Relaxed structures from a DFT study of the C49 ZrSi2(001) / 2.4 O atoms per nm² / C49 ZrSi2(001) junction

They can include metastable forms and reference structures, such as a clean host or a free molecule. Learned potentials proposed many of the starting structures, and made any amorphous part.

The stack (O2Si84Zr42), relaxed in r2SCAN under constraints:
128
Lattice="9.2654 0 0 2.6603 8.8753 0 0 0 38" pbc="T T F"
Si 5.342 1.677 6.5
Zr 2.526 1.88 6.5
Si 8.811 1.96 6.5
Si 3.141 4.636 6.5
Zr 9.59 4.838 6.5
Si 6.609 4.919 6.5
Si 10.204 7.594 6.5
Zr 7.388 7.797 6.5
Si 4.408 7.877 6.5
Zr 0 0 8.333
Si 6.449 0.202 8.333
Si 10.044 2.878 8.333
Zr 7.064 2.958 8.333
Si 4.247 3.161 8.333
Si 7.842 5.836 8.333
Zr 4.862 5.917 8.333
Si 2.045 6.119 8.333
Si 5.64 8.795 8.333
Si 5.342 1.677 10.166
Zr 2.526 1.88 10.166
Si 8.811 1.96 10.166
Si 3.141 4.636 10.166
Zr 9.59 4.838 10.166
Si 6.609 4.919 10.166
Si 10.204 7.594 10.166
Zr 7.388 7.797 10.166
Si 4.408 7.877 10.166
Zr 0.004 0.005 12.021
Si 6.445 0.207 11.991
Si 10.034 2.872 12.01
Zr 7.072 2.968 12.019
Si 4.245 3.158 11.977
Si 7.834 5.84 12.01
Zr 4.867 5.921 12.011
Si 2.04 6.121 11.98
Si 5.632 8.782 12.013
Si 5.347 1.675 13.84
Si 3.139 4.64 13.82
Si 10.219 7.59 13.837
Si 4.384 7.848 13.842
Zr 2.515 1.862 13.851
Si 8.802 1.96 13.855
Zr 9.576 4.838 13.854
Si 6.604 4.936 13.856
Zr 7.386 7.804 13.876
Si 4.233 3.231 15.516
Si 6.517 0.177 15.649
Si 2.028 6.138 15.642
Si 10.02 2.894 15.69
Zr 7.065 2.975 15.682
Si 7.837 5.829 15.718
Zr 4.86 5.904 15.7
Si 5.579 8.726 15.672
Zr 2.667 8.867 15.689
Zr 2.428 1.876 17.493
Si 3.133 4.768 17.501
Si 5.881 1.577 17.597
Si 8.82 1.973 17.564
Zr 9.607 4.846 17.551
Si 6.637 4.935 17.593
Si 10.292 7.567 17.567
Zr 7.474 7.778 17.575
Si 4.453 7.899 17.581
O 4.346 1.03 17.671
O 3.694 3.372 18.345
Si 10.088 2.866 19.415
Si 7.898 5.846 19.424
Si 2.128 6.096 19.402
Zr 2.718 8.869 19.43
Si 6.585 0.152 19.489
Zr 7.176 2.97 19.481
Zr 4.95 6.009 19.481
Si 5.624 8.8 19.475
Si 4.485 3.294 19.823
Si 5.434 1.621 21.329
Zr 2.59 1.87 21.334
Si 8.897 1.962 21.29
Si 3.19 4.679 21.313
Zr 9.659 4.848 21.269
Si 6.681 4.955 21.292
Si 10.289 7.587 21.305
Zr 7.447 7.818 21.271
Si 4.446 7.891 21.307
Zr 0.066 0.015 23.14
Si 10.097 2.891 23.129
Zr 7.139 2.973 23.126
Zr 4.93 5.938 23.136
Si 7.918 5.855 23.121
Si 5.695 8.795 23.132
Si 6.527 0.199 23.151
Si 4.316 3.172 23.156
Si 2.104 6.142 23.158
Si 5.411 1.693 24.986
Zr 2.583 1.887 24.958
Si 8.88 1.98 24.975
Si 3.209 4.648 24.989
Zr 9.649 4.847 24.952
Si 6.688 4.938 24.97
Si 10.273 7.608 24.991
Zr 7.451 7.805 24.954
Si 4.479 7.894 24.978
Zr 0.065 0.015 26.813
Si 6.514 0.218 26.813
Si 10.109 2.893 26.813
Zr 7.129 2.973 26.813
Si 4.313 3.176 26.813
Zr 4.927 5.932 26.813
Si 7.908 5.851 26.813
Si 2.111 6.134 26.813
Si 5.706 8.81 26.813
Si 5.408 1.692 28.647
Zr 2.591 1.895 28.647
Si 8.877 1.976 28.647
Si 3.206 4.651 28.647
Si 6.675 4.934 28.647
Zr 9.655 4.853 28.647
Si 10.27 7.609 28.647
Zr 7.453 7.812 28.647
Si 4.473 7.892 28.647
Zr 0.065 0.015 30.48
Si 6.514 0.218 30.48
Si 10.109 2.893 30.48
Zr 7.129 2.973 30.48
Si 4.313 3.176 30.48
Zr 4.927 5.932 30.48
Si 7.908 5.851 30.48
Si 2.111 6.134 30.48
Si 5.706 8.81 30.48

The stack (O2Si84Zr42), relaxed in r2SCAN under constraints:
128
Lattice="9.2654 0 0 2.6603 8.8753 0 0 0 38" pbc="T T F"
Si 5.342 1.677 6.5
Zr 2.526 1.88 6.5
Si 8.811 1.96 6.5
Si 3.141 4.636 6.5
Zr 9.59 4.838 6.5
Si 6.609 4.919 6.5
Si 10.204 7.594 6.5
Zr 7.388 7.797 6.5
Si 4.408 7.877 6.5
Zr 0 0 8.333
Si 6.449 0.202 8.333
Si 10.044 2.878 8.333
Zr 7.064 2.958 8.333
Si 4.247 3.161 8.333
Si 7.842 5.836 8.333
Zr 4.862 5.917 8.333
Si 2.045 6.119 8.333
Si 5.64 8.795 8.333
Si 5.342 1.677 10.166
Zr 2.526 1.88 10.166
Si 8.811 1.96 10.166
Si 3.141 4.636 10.166
Zr 9.59 4.838 10.166
Si 6.609 4.919 10.166
Si 10.204 7.594 10.166
Zr 7.388 7.797 10.166
Si 4.408 7.877 10.166
Zr 0.004 0.005 12.024
Si 6.448 0.202 11.99
Si 10.038 2.877 12.005
Zr 7.073 2.971 12.021
Si 4.243 3.161 11.989
Si 7.835 5.838 12.006
Zr 4.866 5.925 12.022
Si 2.041 6.118 11.989
Si 5.629 8.787 12.01
Si 5.342 1.689 13.816
Zr 2.51 1.877 13.842
Si 3.123 4.668 13.823
Zr 9.58 4.841 13.85
Si 10.226 7.579 13.834
Si 8.826 1.969 13.857
Si 6.613 4.94 13.855
Zr 7.388 7.79 13.853
Si 4.391 7.87 13.86
Si 6.503 0.153 15.647
Zr 7.085 2.992 15.643
Si 4.233 3.222 15.591
Zr 9.258 0.011 15.7
Si 10.04 2.903 15.702
Si 7.834 5.818 15.718
Zr 4.865 5.924 15.715
Si 2.033 6.15 15.677
Si 5.623 8.779 15.687
Si 5.196 1.538 17.051
Zr 2.478 1.872 17.479
Zr 7.378 7.741 17.513
Si 8.835 2.025 17.576
Si 3.186 4.723 17.552
Si 6.625 4.915 17.593
Zr 9.634 4.89 17.571
Si 10.22 7.663 17.605
Si 4.439 7.94 17.583
O 3.808 3.331 18.436
O 5.879 1.632 18.582
Si 3.063 0.049 19.424
Zr 0.054 0.074 19.447
Si 10.118 2.939 19.442
Si 7.909 5.899 19.434
Si 2.128 6.176 19.412
Si 6.502 0.24 19.466
Zr 7.209 3.092 19.538
Zr 4.97 6.098 19.504
Si 4.491 3.426 19.967
Si 8.912 2.061 21.316
Zr 9.695 4.953 21.318
Si 6.724 5.06 21.329
Si 10.315 7.69 21.34
Zr 7.483 7.915 21.302
Si 4.514 8.022 21.299
Si 5.454 1.741 21.426
Zr 2.603 1.972 21.374
Si 3.184 4.811 21.371
Si 3.074 0.024 23.163
Zr 0.107 0.123 23.167
Si 6.564 0.296 23.194
Si 10.126 2.995 23.161
Zr 7.177 3.086 23.174
Si 4.345 3.275 23.201
Zr 4.96 6.049 23.164
Si 7.956 5.969 23.157
Si 2.121 6.26 23.184
Si 5.444 1.802 25.028
Zr 2.614 1.993 24.997
Si 8.914 2.086 25.012
Si 3.239 4.762 25.027
Zr 9.683 4.958 24.993
Si 6.718 5.052 25.006
Si 10.306 7.72 25.028
Zr 7.481 7.914 24.995
Si 4.511 8.001 25.011
Si 3.077 0.044 26.851
Zr 0.096 0.125 26.851
Si 6.545 0.327 26.851
Si 10.14 3.003 26.851
Zr 7.16 3.083 26.851
Si 4.344 3.286 26.851
Zr 4.958 6.042 26.851
Si 7.939 5.961 26.851
Si 2.142 6.244 26.851
Si 5.439 1.802 28.684
Zr 2.623 2.005 28.684
Si 8.908 2.085 28.684
Si 3.237 4.761 28.684
Si 6.706 5.044 28.684
Zr 9.686 4.963 28.684
Si 10.301 7.719 28.684
Zr 7.485 7.922 28.684
Si 4.504 8.002 28.684
Si 3.077 0.044 30.517
Zr 0.096 0.125 30.517
Si 6.545 0.327 30.517
Si 10.14 3.003 30.517
Zr 7.16 3.083 30.517
Si 4.344 3.286 30.517
Zr 4.958 6.042 30.517
Si 7.939 5.961 30.517
Si 2.142 6.244 30.517

The stack (O2Si84Zr42), relaxed in r2SCAN under constraints:
128
Lattice="9.2654 0 0 2.6603 8.8753 0 0 0 38" pbc="T T F"
Si 5.342 1.677 6.5
Zr 2.526 1.88 6.5
Si 8.811 1.96 6.5
Si 3.141 4.636 6.5
Zr 9.59 4.838 6.5
Si 6.609 4.919 6.5
Si 10.204 7.594 6.5
Zr 7.388 7.797 6.5
Si 4.408 7.877 6.5
Zr 0 0 8.333
Si 6.449 0.202 8.333
Si 10.044 2.878 8.333
Zr 7.064 2.958 8.333
Si 4.247 3.161 8.333
Si 7.842 5.836 8.333
Zr 4.862 5.917 8.333
Si 2.045 6.119 8.333
Si 5.64 8.795 8.333
Si 5.342 1.677 10.166
Zr 2.526 1.88 10.166
Si 8.811 1.96 10.166
Si 3.141 4.636 10.166
Zr 9.59 4.838 10.166
Si 6.609 4.919 10.166
Si 10.204 7.594 10.166
Zr 7.388 7.797 10.166
Si 4.408 7.877 10.166
Zr 0.009 0.001 12.024
Si 6.448 0.198 11.992
Si 10.04 2.882 12.003
Zr 7.065 2.964 12.023
Si 4.238 3.162 11.989
Si 7.831 5.823 12.008
Zr 4.869 5.918 12.023
Si 2.044 6.113 11.992
Si 5.634 8.795 11.996
Si 5.289 1.701 13.809
Zr 2.514 1.874 13.848
Si 8.819 1.965 13.843
Si 3.139 4.631 13.827
Zr 7.366 7.789 13.831
Si 4.434 7.879 13.844
Zr 9.578 4.832 13.862
Si 6.605 4.906 13.857
Si 10.204 7.595 13.861
Si 6.487 0.256 15.515
Zr 0.088 0.01 15.635
Zr 7.037 2.933 15.69
Si 10.028 2.86 15.701
Si 4.216 3.17 15.682
Si 7.804 5.803 15.71
Zr 4.839 5.906 15.69
Si 2.038 6.107 15.669
Si 5.665 8.802 15.682
O 9.213 8.254 16.988
Si 5.234 1.842 17.503
Si 8.8 1.915 17.544
Si 6.532 4.843 17.529
Zr 7.227 7.694 17.537
Si 4.382 7.869 17.512
Zr 2.503 1.87 17.559
Si 3.123 4.633 17.56
Zr 9.59 4.773 17.568
Si 10.583 7.449 17.555
O 8.207 8.256 19.299
Si 10.028 2.845 19.404
Zr 7.047 2.942 19.406
Si 4.226 3.152 19.407
Si 7.767 5.676 19.39
Zr 4.848 5.901 19.417
Si 5.511 8.739 19.411
Si 2.025 6.071 19.465
Zr 2.705 8.862 19.454
Si 6.716 0.359 19.841
Zr 2.542 1.859 21.248
Si 8.838 1.963 21.278
Si 3.159 4.616 21.286
Zr 9.589 4.824 21.253
Si 6.585 4.867 21.275
Si 4.394 7.84 21.296
Zr 7.387 7.759 21.278
Si 5.334 1.717 21.351
Si 10.278 7.543 21.381
Si 10.069 2.871 23.11
Zr 7.081 2.951 23.132
Si 4.256 3.16 23.147
Si 7.841 5.811 23.099
Zr 4.883 5.902 23.118
Si 5.652 8.778 23.105
Zr 2.69 8.866 23.141
Si 6.474 0.196 23.175
Si 2.077 6.093 23.15
Zr 2.541 1.862 24.94
Zr 9.602 4.823 24.938
Zr 7.403 7.779 24.938
Si 5.363 1.668 24.987
Si 8.845 1.962 24.965
Si 3.161 4.623 24.985
Si 6.636 4.907 24.967
Si 10.226 7.585 24.989
Si 4.434 7.871 24.968
Si 6.47 0.192 26.803
Zr 7.085 2.948 26.803
Si 10.065 2.868 26.803
Si 4.268 3.151 26.803
Si 7.863 5.826 26.803
Zr 4.883 5.907 26.803
Si 2.066 6.109 26.803
Si 5.661 8.785 26.803
Zr 2.681 8.865 26.803
Si 5.363 1.667 28.637
Zr 2.547 1.87 28.637
Si 8.832 1.95 28.637
Si 3.162 4.626 28.637
Zr 9.611 4.828 28.637
Si 6.63 4.909 28.637
Si 10.225 7.584 28.637
Zr 7.409 7.787 28.637
Si 4.429 7.867 28.637
Si 6.47 0.192 30.47
Zr 7.085 2.948 30.47
Si 10.065 2.868 30.47
Si 4.268 3.151 30.47
Si 7.863 5.826 30.47
Zr 4.883 5.907 30.47
Si 2.066 6.109 30.47
Si 5.661 8.785 30.47
Zr 2.681 8.865 30.47

The stack (O2Si84Zr42), relaxed in r2SCAN under constraints:
128
Lattice="9.2654 0 0 2.6603 8.8753 0 0 0 38" pbc="T T F"
Si 5.342 1.677 6.5
Zr 2.526 1.88 6.5
Si 8.811 1.96 6.5
Si 3.141 4.636 6.5
Zr 9.59 4.838 6.5
Si 6.609 4.919 6.5
Si 10.204 7.594 6.5
Zr 7.388 7.797 6.5
Si 4.408 7.877 6.5
Zr 0 0 8.333
Si 6.449 0.202 8.333
Si 10.044 2.878 8.333
Zr 7.064 2.958 8.333
Si 4.247 3.161 8.333
Si 7.842 5.836 8.333
Zr 4.862 5.917 8.333
Si 2.045 6.119 8.333
Si 5.64 8.795 8.333
Si 5.342 1.677 10.166
Zr 2.526 1.88 10.166
Si 8.811 1.96 10.166
Si 3.141 4.636 10.166
Zr 9.59 4.838 10.166
Si 6.609 4.919 10.166
Si 10.204 7.594 10.166
Zr 7.388 7.797 10.166
Si 4.408 7.877 10.166
Zr 0.006 0.004 12.022
Si 6.445 0.209 11.989
Si 10.039 2.87 12.009
Zr 7.071 2.968 12.023
Si 4.242 3.157 11.991
Si 7.839 5.84 12.004
Zr 4.865 5.918 12.022
Si 2.045 6.115 11.981
Si 5.626 8.785 12.009
Si 5.342 1.673 13.836
Si 8.807 1.954 13.85
Zr 9.581 4.838 13.848
Si 10.226 7.573 13.817
Zr 7.381 7.809 13.849
Si 4.386 7.854 13.845
Zr 2.518 1.858 13.861
Si 3.149 4.62 13.851
Si 6.619 4.947 13.858
Si 6.504 0.151 15.604
Si 4.227 3.213 15.616
Si 10.014 2.886 15.683
Zr 7.069 2.982 15.67
Zr 4.861 5.899 15.701
Si 7.88 5.887 15.685
Si 2.032 6.119 15.671
Si 5.581 8.723 15.674
Zr 2.664 8.859 15.706
Si 5.939 1.491 17.503
Zr 2.411 1.877 17.506
Si 3.071 4.614 17.461
Zr 9.583 4.829 17.538
Si 6.702 4.984 17.507
Si 10.253 7.553 17.548
Si 8.815 1.958 17.558
Si 4.414 7.838 17.568
Zr 7.446 7.829 17.561
O 4.368 1.153 17.747
O 5.227 3.639 19.213
Si 10.045 2.834 19.402
Zr 4.809 5.839 19.399
Si 7.841 5.83 19.393
Si 2.002 6.115 19.413
Zr 2.672 8.839 19.422
Si 6.523 0.178 19.5
Zr 7.184 2.915 19.455
Si 3.656 3.302 19.457
Si 5.553 8.684 19.454
Si 5.368 1.58 21.345
Zr 2.526 1.81 21.29
Si 8.846 1.907 21.278
Zr 9.591 4.808 21.255
Si 6.674 4.945 21.286
Si 10.223 7.549 21.289
Si 4.375 7.781 21.276
Zr 7.394 7.769 21.259
Si 3.091 4.641 21.356
Si 6.446 0.172 23.109
Si 10.054 2.839 23.111
Zr 7.077 2.934 23.1
Si 4.252 3.119 23.124
Si 7.869 5.814 23.115
Zr 4.874 5.859 23.111
Si 2.03 6.095 23.143
Si 5.636 8.721 23.102
Zr 2.674 8.83 23.113
Zr 2.524 1.824 24.937
Zr 9.589 4.788 24.938
Zr 7.39 7.75 24.939
Si 5.353 1.635 24.97
Si 8.821 1.922 24.952
Si 3.149 4.583 24.972
Si 6.629 4.883 24.952
Si 10.21 7.552 24.98
Si 4.416 7.828 24.956
Si 6.454 0.157 26.794
Si 10.049 2.832 26.794
Zr 7.069 2.913 26.794
Si 4.252 3.115 26.794
Si 7.847 5.791 26.794
Zr 4.867 5.871 26.794
Si 2.051 6.074 26.794
Si 5.646 8.749 26.794
Zr 2.665 8.83 26.794
Si 5.348 1.632 28.627
Zr 2.531 1.834 28.627
Si 8.816 1.915 28.627
Si 3.146 4.59 28.627
Zr 9.595 4.793 28.627
Si 6.615 4.873 28.627
Si 10.21 7.549 28.627
Si 4.413 7.832 28.627
Zr 7.393 7.751 28.627
Si 6.454 0.157 30.46
Si 10.049 2.832 30.46
Zr 7.069 2.913 30.46
Si 4.252 3.115 30.46
Si 7.847 5.791 30.46
Zr 4.867 5.871 30.46
Si 2.051 6.074 30.46
Si 5.646 8.749 30.46
Zr 2.665 8.83 30.46

The stack (O2Si84Zr42), relaxed in r2SCAN under constraints:
128
Lattice="9.2654 0 0 2.6603 8.8753 0 0 0 38" pbc="T T F"
Si 5.342 1.677 6.5
Zr 2.526 1.88 6.5
Si 8.811 1.96 6.5
Si 3.141 4.636 6.5
Zr 9.59 4.838 6.5
Si 6.609 4.919 6.5
Si 10.204 7.594 6.5
Zr 7.388 7.797 6.5
Si 4.408 7.877 6.5
Zr 0 0 8.333
Si 6.449 0.202 8.333
Si 10.044 2.878 8.333
Zr 7.064 2.958 8.333
Si 4.247 3.161 8.333
Si 7.842 5.836 8.333
Zr 4.862 5.917 8.333
Si 2.045 6.119 8.333
Si 5.64 8.795 8.333
Si 5.342 1.677 10.166
Zr 2.526 1.88 10.166
Si 8.811 1.96 10.166
Si 3.141 4.636 10.166
Zr 9.59 4.838 10.166
Si 6.609 4.919 10.166
Si 10.204 7.594 10.166
Zr 7.388 7.797 10.166
Si 4.408 7.877 10.166
Zr 0.009 0.008 12.029
Si 6.452 0.206 11.98
Si 10.043 2.874 12.002
Zr 7.071 2.968 12.032
Si 4.247 3.163 11.984
Si 7.839 5.84 12.001
Zr 4.872 5.923 12.031
Si 2.049 6.122 11.987
Si 5.624 8.786 12.004
Si 5.339 1.683 13.811
Zr 2.52 1.877 13.834
Si 3.135 4.649 13.827
Zr 9.597 4.846 13.849
Si 10.216 7.594 13.823
Zr 7.391 7.802 13.828
Si 8.826 1.97 13.863
Si 6.635 4.947 13.871
Si 4.406 7.872 13.864
Si 6.47 0.16 15.615
Si 4.21 3.19 15.601
Zr 0.008 0.014 15.724
Si 10.078 2.912 15.68
Zr 7.102 2.996 15.679
Zr 4.877 5.904 15.735
Si 7.92 5.917 15.669
Si 2.039 6.144 15.692
Si 5.639 8.772 15.694
Si 5.117 1.527 17.205
Zr 2.523 1.882 17.514
Si 3.088 4.691 17.517
Si 6.759 5.099 17.523
Si 8.98 1.997 17.576
O 6.387 2.423 17.648
Zr 9.606 4.86 17.553
Si 10.225 7.62 17.557
Zr 7.428 7.829 17.56
Si 4.427 7.887 17.569
Zr 0.026 0.009 19.419
Si 0.872 2.893 19.446
Si 3.843 3.21 19.403
O 5.342 3.85 19.408
Si 7.897 5.87 19.434
Zr 4.852 5.951 19.414
Si 2.038 6.139 19.415
Si 5.659 8.792 19.421
Si 6.471 0.165 19.512
Zr 7.244 2.94 19.51
Si 5.409 1.592 21.327
Zr 2.591 1.869 21.305
Si 8.906 1.936 21.302
Si 3.121 4.666 21.325
Zr 9.635 4.847 21.281
Si 6.729 4.966 21.311
Si 10.225 7.606 21.278
Zr 7.419 7.777 21.304
Si 4.436 7.877 21.267
Si 6.484 0.199 23.126
Si 10.104 2.877 23.129
Zr 7.12 2.963 23.108
Si 4.297 3.162 23.133
Si 7.913 5.849 23.141
Zr 4.914 5.903 23.106
Si 2.077 6.118 23.138
Si 5.668 8.765 23.125
Zr 2.709 8.863 23.128
Si 5.391 1.673 24.975
Zr 2.564 1.863 24.951
Si 8.864 1.954 24.964
Si 3.191 4.625 24.969
Zr 9.63 4.824 24.952
Si 6.661 4.917 24.961
Si 10.248 7.587 24.986
Zr 7.426 7.785 24.955
Si 4.449 7.861 24.968
Si 6.493 0.193 26.805
Zr 7.107 2.949 26.805
Si 10.088 2.868 26.805
Si 4.291 3.151 26.805
Si 7.886 5.827 26.805
Zr 4.906 5.907 26.805
Si 2.089 6.11 26.805
Si 5.684 8.785 26.805
Zr 2.704 8.866 26.805
Si 5.386 1.668 28.638
Zr 2.57 1.87 28.638
Si 8.855 1.951 28.638
Si 3.184 4.626 28.638
Zr 9.633 4.829 28.638
Si 6.653 4.909 28.638
Si 10.248 7.585 28.638
Zr 7.432 7.787 28.638
Si 4.451 7.868 28.638
Si 6.493 0.193 30.471
Zr 7.107 2.949 30.471
Si 10.088 2.868 30.471
Si 4.291 3.151 30.471
Si 7.886 5.827 30.471
Zr 4.906 5.907 30.471
Si 2.089 6.11 30.471
Si 5.684 8.785 30.471
Zr 2.704 8.866 30.471

The stack (O2Si84Zr42), relaxed in r2SCAN under constraints:
128
Lattice="9.2654 0 0 2.6603 8.8753 0 0 0 38" pbc="T T F"
Si 5.342 1.677 6.5
Zr 2.526 1.88 6.5
Si 8.811 1.96 6.5
Si 3.141 4.636 6.5
Zr 9.59 4.838 6.5
Si 6.609 4.919 6.5
Si 10.204 7.594 6.5
Zr 7.388 7.797 6.5
Si 4.408 7.877 6.5
Zr 0 0 8.333
Si 6.449 0.202 8.333
Si 10.044 2.878 8.333
Zr 7.064 2.958 8.333
Si 4.247 3.161 8.333
Si 7.842 5.836 8.333
Zr 4.862 5.917 8.333
Si 2.045 6.119 8.333
Si 5.64 8.795 8.333
Si 5.342 1.677 10.166
Zr 2.526 1.88 10.166
Si 8.811 1.96 10.166
Si 3.141 4.636 10.166
Zr 9.59 4.838 10.166
Si 6.609 4.919 10.166
Si 10.204 7.594 10.166
Zr 7.388 7.797 10.166
Si 4.408 7.877 10.166
Zr 0.005 0.002 12.023
Si 6.444 0.195 11.983
Si 10.032 2.871 12.003
Zr 7.065 2.957 12.02
Si 4.246 3.159 11.992
Si 7.83 5.823 12.006
Zr 4.867 5.925 12.025
Si 2.044 6.12 11.982
Si 5.626 8.788 12.005
Si 5.331 1.666 13.836
Zr 2.512 1.879 13.842
Si 3.134 4.652 13.827
Zr 9.589 4.827 13.845
Si 6.594 4.895 13.845
Si 10.199 7.599 13.847
Zr 7.365 7.775 13.838
Si 8.809 1.951 13.852
Si 4.403 7.884 13.863
Si 6.475 0.146 15.586
Si 4.193 3.164 15.631
Zr 9.259 0.005 15.713
Zr 7.065 2.937 15.694
Si 10.044 2.886 15.678
Si 7.835 5.783 15.662
Zr 4.862 5.922 15.693
Si 2.04 6.107 15.689
Si 5.631 8.826 15.693
Zr 7.325 7.673 17.437
Zr 2.48 1.935 17.538
Si 8.867 2.018 17.53
Si 5.292 2.146 17.548
Si 3.122 4.656 17.54
Zr 9.58 4.829 17.54
Si 10.206 7.505 17.513
Si 4.405 7.88 17.541
Si 6.622 4.935 17.559
O 5.426 0.636 18.246
Si 10.039 2.889 19.408
Si 4.243 3.194 19.446
Zr 4.856 5.929 19.403
Si 7.84 5.893 19.395
Si 2.041 6.099 19.393
Si 9.02 8.721 19.409
Zr 2.697 8.817 19.409
Si 5.595 8.765 19.4
O 7.462 1.043 19.519
Zr 7.073 3.136 19.464
Si 5.281 1.742 21.345
Zr 2.533 1.898 21.253
Si 8.896 2.034 21.298
Si 3.137 4.662 21.282
Zr 9.591 4.857 21.254
Si 6.613 5 21.267
Si 10.253 7.521 21.342
Zr 7.4 7.811 21.292
Si 4.413 7.88 21.257
Zr 0.008 0.029 23.089
Si 6.464 0.232 23.107
Si 10.089 2.928 23.116
Zr 7.083 2.987 23.085
Si 4.247 3.176 23.099
Zr 4.86 5.942 23.105
Si 7.854 5.859 23.109
Si 2.053 6.126 23.117
Si 5.629 8.817 23.096
Zr 2.528 1.894 24.932
Si 8.83 1.992 24.934
Si 6.618 4.943 24.94
Zr 9.589 4.856 24.934
Zr 7.383 7.811 24.926
Si 4.412 7.899 24.941
Si 5.352 1.698 24.954
Si 3.145 4.652 24.972
Si 10.209 7.617 24.956
Zr 9.266 0.016 26.78
Si 6.449 0.219 26.78
Si 10.044 2.894 26.78
Zr 7.064 2.975 26.78
Si 4.248 3.177 26.78
Zr 4.862 5.933 26.78
Si 7.843 5.852 26.78
Si 2.046 6.135 26.78
Si 5.641 8.811 26.78
Si 5.343 1.694 28.613
Zr 2.526 1.896 28.613
Si 8.812 1.977 28.613
Si 3.141 4.652 28.613
Si 6.61 4.935 28.613
Zr 9.59 4.854 28.613
Si 10.205 7.61 28.613
Zr 7.388 7.813 28.613
Si 4.408 7.893 28.613
Zr 9.266 0.016 30.447
Si 6.449 0.219 30.447
Si 10.044 2.894 30.447
Zr 7.064 2.975 30.447
Si 4.248 3.177 30.447
Zr 4.862 5.933 30.447
Si 7.843 5.852 30.447
Si 2.046 6.135 30.447
Si 5.641 8.811 30.447

The stack (O2Si84Zr42), relaxed in r2SCAN under constraints:
128
Lattice="9.2654 0 0 2.6603 8.8753 0 0 0 38" pbc="T T F"
Si 5.342 1.677 6.5
Zr 2.526 1.88 6.5
Si 8.811 1.96 6.5
Si 3.141 4.636 6.5
Zr 9.59 4.838 6.5
Si 6.609 4.919 6.5
Si 10.204 7.594 6.5
Zr 7.388 7.797 6.5
Si 4.408 7.877 6.5
Zr 0 0 8.333
Si 6.449 0.202 8.333
Si 10.044 2.878 8.333
Zr 7.064 2.958 8.333
Si 4.247 3.161 8.333
Si 7.842 5.836 8.333
Zr 4.862 5.917 8.333
Si 2.045 6.119 8.333
Si 5.64 8.795 8.333
Si 5.342 1.677 10.166
Zr 2.526 1.88 10.166
Si 8.811 1.96 10.166
Si 3.141 4.636 10.166
Zr 9.59 4.838 10.166
Si 6.609 4.919 10.166
Si 10.204 7.594 10.166
Zr 7.388 7.797 10.166
Si 4.408 7.877 10.166
Zr 0.008 0.005 12.019
Si 6.442 0.19 11.998
Si 10.036 2.893 11.992
Zr 7.069 2.953 12.009
Si 4.248 3.161 11.97
Si 7.829 5.825 12.018
Zr 4.867 5.923 12.04
Si 2.041 6.122 11.998
Si 5.635 8.789 12.002
Si 5.349 1.663 13.839
Zr 2.519 1.907 13.82
Si 8.827 1.989 13.831
Si 3.157 4.626 13.841
Si 6.592 4.867 13.84
Si 10.199 7.574 13.834
Zr 9.585 4.844 13.877
Zr 7.371 7.773 13.878
Si 4.426 7.896 13.868
Zr 9.224 0.025 15.635
Si 2.994 0.082 15.628
Si 6.403 0.259 15.626
Zr 7.083 2.91 15.676
Si 10.057 2.874 15.701
Si 4.272 3.165 15.654
Si 7.768 5.741 15.694
Zr 4.902 5.851 15.689
Si 2.132 6.087 15.663
Si 5.412 1.612 17.567
Zr 2.58 1.939 17.564
Si 8.866 1.967 17.568
Si 3.204 4.583 17.566
Si 6.712 4.746 17.569
Zr 9.659 4.796 17.568
O 5.234 6.948 17.567
O 9.121 6.92 17.57
Si 10.654 7.509 17.566
Zr 7.244 7.839 17.567
Si 4.243 8.277 17.568
Si 10.057 2.87 19.433
Si 7.768 5.741 19.441
Zr 4.904 5.853 19.446
Zr 9.226 0.023 19.505
Si 2.988 0.08 19.505
Si 6.404 0.259 19.503
Zr 7.087 2.91 19.462
Si 4.275 3.16 19.471
Si 2.135 6.082 19.463
Si 5.353 1.664 21.294
Zr 2.526 1.912 21.311
Si 8.824 1.985 21.306
Si 3.163 4.627 21.292
Zr 9.593 4.846 21.254
Si 6.587 4.862 21.295
Si 10.2 7.575 21.3
Zr 7.376 7.774 21.253
Si 4.421 7.891 21.268
Zr 0.007 0.002 23.125
Si 6.444 0.189 23.126
Zr 7.067 2.949 23.136
Si 10.037 2.89 23.133
Si 7.831 5.822 23.102
Zr 4.867 5.921 23.105
Si 2.045 6.123 23.124
Si 5.635 8.79 23.12
Si 4.251 3.163 23.155
Zr 2.516 1.868 24.949
Zr 9.581 4.835 24.944
Zr 7.378 7.782 24.941
Si 5.339 1.668 24.977
Si 8.814 1.958 24.966
Si 3.142 4.637 24.971
Si 6.613 4.92 24.961
Si 10.204 7.593 24.973
Si 4.413 7.881 24.963
Si 6.445 0.199 26.8
Si 10.04 2.874 26.8
Zr 7.06 2.954 26.8
Si 4.243 3.157 26.8
Si 7.838 5.832 26.8
Zr 4.858 5.913 26.8
Si 2.042 6.115 26.8
Si 5.637 8.791 26.8
Zr 11.922 8.871 26.8
Si 5.339 1.674 28.633
Zr 2.522 1.876 28.633
Si 8.807 1.957 28.633
Si 3.137 4.632 28.633
Zr 9.586 4.834 28.633
Si 6.606 4.915 28.633
Si 10.201 7.59 28.633
Zr 7.384 7.793 28.633
Si 4.404 7.873 28.633
Si 6.445 0.199 30.466
Si 10.04 2.874 30.466
Zr 7.06 2.954 30.466
Si 4.243 3.157 30.466
Si 7.838 5.832 30.466
Zr 4.858 5.913 30.466
Si 2.042 6.115 30.466
Si 5.637 8.791 30.466
Zr 11.922 8.871 30.466
